Relaxed surfaces of Ca4IrPd (C2/c)

Miller indices refer to the conventional cell with roughly a = 9.2 Å, b = 13.5 Å, c = 6.3 Å, beta = 122.4°. A slab's termination, or an adsorbate's site, needn't be the most stable one. Unless it was free, the lattice is the bulk crystal's, which may come from another functional.

A (010) slab with H added as an adsorbate (16 Ca, 1 H, 4 Ir and 4 Pd atoms), relaxed in r2SCAN with the first 12 atoms held:
25
Lattice="6.3359 0 0 -1.3621 7.6985 0 0 0 26.3648" pbc="T T F"
Ca 0.04 1.092 6.324
Ca 1.766 6.606 6.324
Pd 0.903 3.849 7.113
Ca 3.202 2.286 7.732
Ca 4.94 5.412 7.732
Ir 1.584 0 8.513
Ir 4.752 0 8.471
Ca 0.035 2.287 9.459
Ca 1.771 5.412 9.459
Pd 4.071 3.849 10.483
Ca 3.209 0.949 10.857
Ca 4.933 6.75 10.857
Ca 5.555 2.883 13.036
Ca 2.449 4.797 12.982
Pd 3.39 7.673 13.347
Ca 2.388 1.42 14.38
Ca -0.753 6.009 14.499
Ir 3.848 3.749 15.409
Ir 0.98 3.76 15.372
Ca 5.538 1.508 16.086
Ca 2.503 6.107 16.239
H 4.801 6.913 16.823
Pd 0.115 7.601 16.783
Ca -0.699 4.775 17.517
Ca 2.39 2.584 17.614

A (010) slab with H added as an adsorbate (16 Ca, 1 H, 4 Ir and 4 Pd atoms), relaxed in r2SCAN with the first 12 atoms held:
25
Lattice="6.3359 0 0 -1.3621 7.6985 0 0 0 26.3648" pbc="T T F"
Ca 0.04 1.092 6.324
Ca 1.766 6.606 6.324
Pd 0.903 3.849 7.113
Ca 3.202 2.286 7.732
Ca 4.94 5.412 7.732
Ir 1.584 0 8.513
Ir 4.752 0 8.471
Ca 0.035 2.287 9.459
Ca 1.771 5.412 9.459
Pd 4.071 3.849 10.483
Ca 3.209 0.949 10.857
Ca 4.933 6.75 10.857
Ca 2.435 4.799 12.941
Ca 5.521 2.835 13.07
Pd 3.355 7.652 13.397
Ca 2.302 1.341 14.382
Ca -0.788 5.965 14.493
Ir 3.727 3.78 15.307
Ir 1.023 3.749 15.355
Ca 5.534 1.612 16.237
Ca 2.402 6.13 16.249
Pd 0.026 7.551 16.805
Ca -0.776 4.625 17.539
Ca 2.534 2.525 17.64
H 4.774 2.579 18.278

A (010) slab with H added as an adsorbate (16 Ca, 1 H, 4 Ir and 4 Pd atoms), relaxed in r2SCAN with the first 12 atoms held:
25
Lattice="6.3359 0 0 -1.3621 7.6985 0 0 0 26.3648" pbc="T T F"
Ca 0.04 1.092 6.324
Ca 1.766 6.606 6.324
Pd 0.903 3.849 7.113
Ca 3.202 2.286 7.732
Ca 4.94 5.412 7.732
Ir 1.584 0 8.513
Ir 4.752 0 8.471
Ca 0.035 2.287 9.459
Ca 1.771 5.412 9.459
Pd 4.071 3.849 10.483
Ca 3.209 0.949 10.857
Ca 4.933 6.75 10.857
Ca 5.617 2.891 13.036
Ca 2.525 4.807 13.036
Pd 4.752 0 13.362
Ca 2.474 1.585 14.375
Ca -0.668 6.113 14.375
Ir 0.903 3.849 15.377
Ir 4.071 3.849 15.433
Ca 5.657 1.566 16.169
Ca 2.485 6.133 16.169
Pd 1.584 0 16.807
Ca 2.443 2.669 17.574
Ca -0.638 5.03 17.574
H 1.584 0 18.475

A (010) slab with S added as an adsorbate (16 Ca, 4 Ir, 4 Pd and 1 S atoms), relaxed in r2SCAN with the first 12 atoms held:
25
Lattice="6.3359 0 0 -1.3621 7.6985 0 0 0 26.3648" pbc="T T F"
Ca 0.04 1.092 6.324
Ca 1.766 6.606 6.324
Pd 0.903 3.849 7.113
Ca 3.202 2.286 7.732
Ca 4.94 5.412 7.732
Ir 1.584 0 8.513
Ir 4.752 0 8.471
Ca 0.035 2.287 9.459
Ca 1.771 5.412 9.459
Pd 4.071 3.849 10.483
Ca 3.209 0.949 10.857
Ca 4.933 6.75 10.857
Ca 5.713 2.921 12.933
Ca 2.637 4.885 13.085
Pd 4.807 0.067 13.385
Ca -0.488 6.363 14.398
Ca 2.604 1.763 14.476
Ir 0.758 3.943 15.343
Ir 4.446 3.914 15.306
Ca 5.742 1.558 16.223
Ca 2.624 6.071 16.248
Pd 1.812 0.186 16.737
Ca 2.61 3.053 17.582
Ca -0.617 5.283 17.841
S 3.178 5.345 18.792

A (010) slab with S added as an adsorbate (16 Ca, 4 Ir, 4 Pd and 1 S atoms), relaxed in r2SCAN with the first 12 atoms held:
25
Lattice="6.3359 0 0 -1.3621 7.6985 0 0 0 26.3648" pbc="T T F"
Ca 0.04 1.092 6.324
Ca 1.766 6.606 6.324
Pd 0.903 3.849 7.113
Ca 3.202 2.286 7.732
Ca 4.94 5.412 7.732
Ir 1.584 0 8.513
Ir 4.752 0 8.471
Ca 0.035 2.287 9.459
Ca 1.771 5.412 9.459
Pd 4.071 3.849 10.483
Ca 3.209 0.949 10.857
Ca 4.933 6.75 10.857
Ca 2.368 4.842 13
Ca 5.463 2.875 13.073
Pd 3.391 7.667 13.312
Ca 2.265 1.312 14.298
Ca -0.845 5.892 14.556
Ir 0.96 3.686 15.432
Ir 3.607 3.675 15.442
Ca 5.392 1.44 16.085
Ca 2.377 6.06 16.478
Pd 0.016 7.555 16.74
Ca 2.251 2.376 17.648
Ca 5.422 4.687 17.629
S 4.34 7.157 18.039

A (010) slab (16 Ca, 4 Ir and 4 Pd atoms), relaxed in r2SCAN with the first 12 atoms held:
24
Lattice="6.3359 0 0 -1.3621 7.6985 0 0 0 26.3648" pbc="T T F"
Ca 0.04 1.092 6.324
Ca 1.766 6.606 6.324
Pd 0.903 3.849 7.113
Ca 3.202 2.286 7.732
Ca 4.94 5.412 7.732
Ir 1.584 0 8.513
Ir 4.752 0 8.471
Ca 0.035 2.287 9.459
Ca 1.771 5.412 9.459
Pd 4.071 3.849 10.483
Ca 3.209 0.949 10.857
Ca 4.933 6.75 10.857
Ca 5.615 2.902 13.012
Ca 2.532 4.801 13.018
Pd 4.752 0.005 13.382
Ca 2.458 1.573 14.415
Ca -0.645 6.15 14.41
Ir 0.889 3.856 15.351
Ir 4.089 3.856 15.398
Ca 5.623 1.567 16.145
Ca 2.52 6.133 16.134
Pd 1.59 0.008 16.758
Ca 2.446 2.769 17.539
Ca -0.638 4.953 17.548

A (010) slab with CO added as an adsorbate (1 C, 16 Ca, 4 Ir, 1 O and 4 Pd atoms), relaxed in r2SCAN with the first 12 atoms held:
26
Lattice="6.3359 0 0 -1.3621 7.6985 0 0 0 26.3648" pbc="T T F"
Ca 0.04 1.092 6.324
Ca 1.766 6.606 6.324
Pd 0.903 3.849 7.113
Ca 3.202 2.286 7.732
Ca 4.94 5.412 7.732
Ir 1.584 0 8.513
Ir 4.752 0 8.471
Ca 0.035 2.287 9.459
Ca 1.771 5.412 9.459
Pd 4.071 3.849 10.483
Ca 3.209 0.949 10.857
Ca 4.933 6.75 10.857
Ca 5.476 2.85 13.042
Ca 2.368 4.846 13.002
Pd 3.382 7.67 13.343
Ca 2.272 1.297 14.322
Ca -0.867 5.871 14.52
Ir 0.984 3.684 15.4
Ir 3.625 3.681 15.432
Ca 5.445 1.467 16.045
Ca 2.363 6.074 16.527
Pd -0.109 7.508 16.843
Ca 5.467 4.669 17.572
Ca 2.269 2.402 17.66
C 4.419 7.263 17.703
O 4.023 6.297 18.395

A (010) slab with CO added as an adsorbate (1 C, 16 Ca, 4 Ir, 1 O and 4 Pd atoms), relaxed in r2SCAN with the first 12 atoms held:
26
Lattice="6.3359 0 0 -1.3621 7.6985 0 0 0 26.3648" pbc="T T F"
Ca 0.04 1.092 6.324
Ca 1.766 6.606 6.324
Pd 0.903 3.849 7.113
Ca 3.202 2.286 7.732
Ca 4.94 5.412 7.732
Ir 1.584 0 8.513
Ir 4.752 0 8.471
Ca 0.035 2.287 9.459
Ca 1.771 5.412 9.459
Pd 4.071 3.849 10.483
Ca 3.209 0.949 10.857
Ca 4.933 6.75 10.857
Ca 5.531 2.873 13.041
Ca 2.442 4.772 12.979
Pd 3.375 7.661 13.358
Ca 2.343 1.376 14.373
Ca -0.768 5.987 14.473
Ir 0.979 3.742 15.358
Ir 3.802 3.748 15.423
Ca 5.554 1.511 16.069
Ca 2.392 6.117 16.237
Pd -0.005 7.579 17.118
Ca -0.743 4.746 17.515
Ca 2.38 2.561 17.617
C -0.269 7.621 19.026
O -0.442 7.488 20.166
